Relaxed structures: amorphous Co59B27Si14

A learned potential made each cell by melting and quenching, and DFT then relaxed it at 0 K.

A cell of the glass, with its volume free (27 B, 59 Co and 14 Si atoms), relaxed in r2SCAN:
100
Lattice="9.7646 0 0 0 9.7646 0 0 0 9.7646" pbc="T T T"
Si 3.126 8.362 0.003
B 8.164 6.241 0.16
Co 5.175 1.192 0.282
Co 0.032 4.682 0.31
Co 9.607 0.893 0.481
Co 2.46 0.783 0.567
Co 7.262 4.241 0.554
Co 1.282 7.113 0.583
B 8.983 2.864 0.789
B 5.732 2.932 1.116
B 7.901 9.603 1.057
B 2.524 4.511 1.239
Co 4.812 7.53 1.154
Co 7.41 1.849 1.368
Si 5.176 5.22 1.387
Co 3.73 2.804 1.53
B 5.922 9.532 1.54
Co 1.203 2.797 1.611
Co 7.106 7.735 1.626
B 4.065 0.274 1.852
Co 9.014 6.413 1.897
B 1.128 0.515 2.005
Si 3.037 6.452 2.056
Co 9.503 8.742 2.24
Co 2.565 8.746 2.283
Co 8.686 3.82 2.472
Co 1.055 5.272 2.619
B 1.142 7.296 2.636
Co 5.425 1.434 2.761
Co 6.115 3.853 2.853
Co 7.377 9.712 3.032
Co 9.411 1.419 3.062
Co 2.608 1.409 3.178
Co 5.005 8.742 3.209
B 7.502 2.272 3.329
Co 3.061 4.405 3.271
Co 7.475 5.909 3.482
Co 4.903 6.212 3.503
B 8.022 7.855 3.517
Si 1.026 3.164 3.828
B 9.289 5.092 3.908
Si 1.084 9.269 4.035
Si 4.374 2.832 4.145
Co 2.562 6.889 4.325
Co 0.008 7.081 4.293
Si 6.044 0.284 4.794
B 8.137 1.331 4.756
Co 8.802 3.275 4.827
B 4.324 7.794 4.827
Co 6.382 2.577 4.91
Co 3.23 9.419 4.888
Si 6.171 4.899 5.008
Co 6.471 7.697 4.96
Co 8.608 9.157 5.127
B 3.306 4.904 5.2
Co 1.165 5.051 5.197
Co 0.644 1.393 5.368
Co 2.628 2.996 5.393
Co 8.468 5.49 5.736
Co 4.405 6.253 5.987
B 1.314 6.951 6.018
Co 4.545 1.424 6.14
B 3.029 7.799 6.236
B 2.437 1.056 6.268
Co 1.258 9.064 6.403
Co 7.212 1.086 6.569
B 8.943 2.086 6.574
Si 4.878 9.04 6.639
Co 7.383 3.572 6.723
Co 4.907 3.873 6.658
Co 0.402 3.665 7.039
Co 6.505 6.069 6.97
Co 9.28 7.399 7.028
Co 2.696 4.931 7.223
B 0.659 5.696 7.201
Co 6.996 8.447 7.24
Si 8.955 9.744 7.42
Si 3.108 2.653 7.474
Co 0.993 1.447 7.888
Co 1.968 7.268 7.941
Si 5.844 2.105 7.995
B 4.683 5.48 7.964
Co 3.263 0.28 8.064
Co 8.427 5.142 8.153
Co 4.483 7.548 8.164
B 6.401 4.363 8.252
B 7.718 7.019 8.369
Co 8.463 2.623 8.6
B 1.548 5.483 8.886
B 0.046 6.502 8.868
Si 1.052 9.133 8.91
Co 7.38 0.561 9.015
Co 2.215 3.574 9.284
Co 4.798 3.736 9.256
Co 6.159 6.137 9.34
Si 6.066 8.617 9.342
B 3.579 2.054 9.355
B 0.513 2.675 9.406
Co 8.785 8.251 9.512
Co 3.401 5.811 9.588

A cell of the glass, with its volume free (27 B, 59 Co and 14 Si atoms), relaxed in r2SCAN:
100
Lattice="9.7652 0 0 0 9.7652 0 0 0 9.7652" pbc="T T T"
Co 8.293 3.249 0.046
Co 4.178 8.424 0.13
B 8.94 0.989 0.178
B 8.478 5.361 0.423
B 5.891 7.368 0.561
Si 2.011 7.904 0.742
B 4.696 4.289 0.754
Co 9.647 8.885 0.81
Si 6.188 2.636 1.024
B 2.908 4.265 1.049
Co 7.307 8.664 1.098
Co 4.415 6.147 1.201
Co 5.592 0.419 1.391
Co 0.926 1.164 1.369
B 7.307 4.429 1.391
B 9.512 2.638 1.525
Co 1.759 5.833 1.511
Co 3.981 2.564 1.624
Co 3.113 9.659 1.945
Co 8.089 1.074 1.973
Si 9.268 6.888 2.016
Co 9.158 4.471 2.121
Co 7.041 6.308 2.062
Co 1.602 3.369 2.402
Co 5.239 8.043 2.507
Co 5.755 4.277 2.598
B 9.645 9.728 2.739
Si 3.138 7.163 2.888
Co 1.164 8.146 2.942
Co 3.405 4.801 2.978
B 7.371 8.004 3.088
B 4.635 0.169 3.2
B 1.558 0.461 3.189
B 5.144 6.124 3.213
Co 5.834 1.914 3.3
Si 7.734 3.052 3.347
Co 0.023 1.973 3.557
Co 3.301 1.604 3.657
Co 0.99 5.589 3.682
B 8.22 9.425 3.77
B 4.38 3.248 3.851
B 0.079 3.889 4.168
Co 6.271 9.35 4.164
Co 8.948 7.364 4.291
Co 8.103 4.982 4.428
Co 6.501 6.918 4.592
B 1.655 1.393 4.685
B 2.765 5.72 4.653
Co 2.672 9.255 4.699
Co 0.189 9.594 4.81
Co 2.362 3.636 4.867
Co 4.8 4.962 4.903
Co 4.132 7.382 4.89
Co 7.773 1.265 5.081
Si 4.986 1.145 5.192
B 8.603 3.26 5.426
Co 1.463 7.241 5.376
Co 6.48 3.288 5.561
B 6.706 5.306 5.886
B 8.274 6.267 5.909
Co 0.31 4.833 5.969
Co 7.95 8.725 6.006
Co 2.971 1.534 6.107
Co 0.506 2.201 6.056
B 5.217 6.453 6.197
Si 5.669 8.657 6.245
B 2.968 7.992 6.406
Si 4.142 3.355 6.517
B 9.104 0.567 6.631
Co 3.133 5.772 6.584
Co 1.225 9.464 7.021
B 7.326 0.507 7.217
Co 6.882 6.846 7.236
Co 9.546 7.26 7.151
Co 5.597 1.461 7.284
Co 8.212 2.373 7.259
Co 5.317 4.938 7.39
Co 3.822 9.424 7.454
Co 2.107 3.33 7.61
B 0.081 3.53 7.725
B 2.268 1.281 7.823
Si 1.239 5.494 7.905
Co 8.599 5.082 8.097
Si 6.589 3.396 8.226
Co 2.376 7.498 8.212
Co 8.723 9.395 8.363
Si 4.706 6.82 8.458
Co 6.168 8.891 8.529
Co 0.425 1.697 8.566
B 0.687 8.423 8.735
Co 4.467 3.115 8.96
Co 3.202 5.134 9.053
Si 7.928 7.288 9.187
Co 2.15 0.044 9.333
Si 4.468 0.885 9.307
Co 7.056 1.198 9.286
Co 6.466 5.416 9.542
Co 0.255 6.602 9.584
Si 2.378 2.352 9.752
Co 0.835 4.1 9.756

A cell of the glass, with its volume free (27 B, 59 Co and 14 Si atoms), relaxed in r2SCAN:
100
Lattice="9.7888 0 0 0 9.7888 0 0 0 9.7888" pbc="T T T"
B 0.887 7.75 0.118
Co 7.469 1.681 0.198
Co 6.84 6.153 0.187
Co 9.712 9.65 0.215
Co 8.571 4.303 0.547
B 4.78 5.835 0.492
Co 2.771 6.892 0.459
Co 1.478 3.807 0.648
Si 9.528 2.162 0.714
Co 6.218 3.835 0.984
Co 5.196 7.771 1.135
Co 7.281 9.121 1.062
Co 3.553 1.861 1.16
Co 3.712 4.426 1.446
Co 8.935 7.263 1.429
Si 3.748 9.433 1.428
Si 1.579 1.035 1.73
Co 5.832 1.294 1.715
Co 1.635 8.514 1.838
Si 0.405 5.348 1.932
B 7.826 2.927 2.021
B 3.991 6.47 1.986
B 6.92 7.281 1.993
B 2.061 4.19 2.532
Co 5.756 5.723 2.504
B 5.819 9.168 2.5
Co 8.031 1.118 2.706
Co 0.125 3.097 2.704
Si 4.84 2.952 2.799
Si 9.535 9.199 2.774
Co 8.038 4.749 2.858
Co 2.362 6.196 2.955
Co 3.906 8.211 3.333
Co 2.627 2.46 3.389
B 7.436 6.489 3.514
Co 7.589 8.446 3.503
B 6.352 1.727 3.746
B 4.294 6.356 3.736
Co 9.636 6.62 3.681
Co 4.569 0.696 3.822
Co 1.643 0.331 3.891
Co 3.899 4.518 4.049
Si 1.571 7.957 4.102
B 5.868 8.993 4.216
B 9.304 4.429 4.312
Co 1.443 4.427 4.351
Si 6.333 4.492 4.397
Co 7.977 2.781 4.481
Si 0.72 2.33 4.757
Co 9.166 0.436 4.927
Co 5.893 7.042 4.85
B 3.058 9.148 5.028
Co 6.835 0.618 5.335
Co 5.145 2.655 5.303
Co 8.053 5.783 5.325
B 3.042 3.249 5.363
Co 3.299 6.985 5.413
B 4.726 8.683 5.42
Co 2.947 1.25 5.7
Si 0.944 6.185 5.657
Si 7.93 8.174 5.716
Co 5.003 5.03 6.19
B 8.489 2.042 6.34
Co 9.67 4.072 6.284
Co 1.355 8.961 6.36
Co 2.525 4.84 6.458
B 4.972 7.234 6.646
Co 7.207 3.854 6.686
Co 0.69 1.716 6.853
Si 4.921 0.997 6.989
Co 9.309 6.985 7.066
Co 3.689 8.896 7.105
B 5.552 3.078 7.33
B 3.747 6.122 7.278
Co 6.764 6.422 7.346
Co 6.232 8.807 7.27
Co 8.77 9.611 7.314
Co 3.469 2.825 7.458
B 2.44 0.771 7.568
Co 6.991 1.486 7.64
Co 2.005 7.053 7.821
B 0.779 0.259 8.142
Si 1.328 3.788 8.071
Si 8.396 5.154 8.203
B 0.425 8.353 8.24
Co 8.954 2.9 8.326
Co 5.389 4.728 8.564
Co 4.7 7.19 8.645
B 6.959 3.284 8.738
B 3.538 1.256 8.946
Co 3.068 5.084 8.879
B 7.395 9.68 8.884
Co 8.355 7.769 9.019
Co 1.604 1.737 9.196
Co 5.185 2.37 9.181
B 6.394 8.111 9.242
Co 2.323 9.123 9.178
Co 5.114 9.753 9.332
Co 0.515 5.879 9.369
B 3.241 3.161 9.482

A cell of the glass, with its volume free (27 B, 59 Co and 14 Si atoms), relaxed in r2SCAN:
100
Lattice="9.777 0 0 0 9.777 0 0 0 9.777" pbc="T T T"
Si 8.273 3.895 0.054
Co 7.752 6.183 0.254
Co 7.417 0.362 0.358
B 2.257 3.925 0.36
Co 0.467 5.389 0.377
Si 3.636 7.338 0.436
Si 9.461 1.542 0.522
Co 5.973 4.084 0.49
B 3.854 3.006 0.564
B 5.699 6.165 0.664
Co 0.989 9.417 0.949
Si 9.531 7.541 0.992
Co 5.365 1.68 1.126
Co 2.117 1.973 1.068
Co 3.816 5.18 1.233
B 5.773 9.388 1.302
Co 3.64 9.513 1.345
Co 7.589 2.461 1.684
Co 1.877 6.867 1.876
Co 7.451 8.078 1.929
Co 0.084 3.3 2.007
Co 5.08 7.574 2.141
Si 8.756 5.315 2.155
B 7.06 0.517 2.319
Co 6.485 5.649 2.444
Si 1.847 4.618 2.537
Co 9.122 0.731 2.608
Si 3.752 1.941 2.658
Si 5.777 3.463 2.698
B 3.6 6.255 2.902
Si 1.775 0.244 2.966
Co 5.303 0.166 3.178
Co 0.213 8.276 3.198
B 0.522 6.345 3.477
Co 3.284 8.296 3.497
Co 3.841 4.279 3.59
B 6.488 7.265 3.629
Co 1.818 2.487 3.735
Co 7.809 4.047 3.707
Co 7.07 1.713 3.978
Co 8.332 6.556 4.01
Co 7.74 9.117 4.031
Si 9.293 2.352 4.16
Co 2.274 6.162 4.322
B 5.145 8.358 4.321
Co 0.285 4.593 4.45
Co 4.859 6.324 4.486
B 5.187 1.73 4.627
Co 3.433 0.655 4.687
B 3.702 2.784 4.781
Co 0.217 0.159 5.035
Co 5.801 3.644 5.022
B 8.979 8.093 5.222
Si 1.784 8.248 5.164
Co 5.732 0.115 5.616
Co 6.635 7.69 5.583
B 2.378 2.019 5.658
Co 2.287 4.108 5.692
Co 8.287 3.576 5.941
Si 9.187 6.093 6.028
Co 6.853 5.455 6.147
Co 4.032 8.138 6.106
B 2.906 6.166 6.194
Si 6.942 1.869 6.261
Co 0.563 2.232 6.342
Co 4.455 4.885 6.454
Co 4.372 2.174 6.574
Co 8.019 9.505 6.603
Co 2.267 0.239 6.724
B 0.319 4.171 6.724
Co 0.338 8.018 6.921
B 5.464 6.859 6.982
B 4.359 0.185 7.109
B 0.108 0.369 7.153
B 2.317 7.77 7.285
B 5.841 8.66 7.358
Co 1.408 5.649 7.533
Si 2.33 2.908 7.629
Co 6.468 3.484 7.778
Co 7.656 7.321 7.768
Co 8.625 5.019 7.934
Co 3.703 6.519 8.032
Co 5.984 0.896 8.097
Co 8.426 1.706 8.151
Co 6.051 5.668 8.433
B 1.449 9.136 8.352
Co 3.547 8.873 8.541
B 7.244 9.161 8.452
Co 1.086 1.236 8.633
Co 3.848 4.146 8.687
B 9.402 6.77 8.653
Co 3.635 1.511 8.797
Co 0.514 3.444 8.862
Co 9.202 9.013 8.874
B 5.177 2.623 9.075
Co 1.498 7.405 9.193
B 6.852 2.239 9.525
B 2.453 5.573 9.466
Co 5.859 8.028 9.473
B 2.458 0.267 9.664
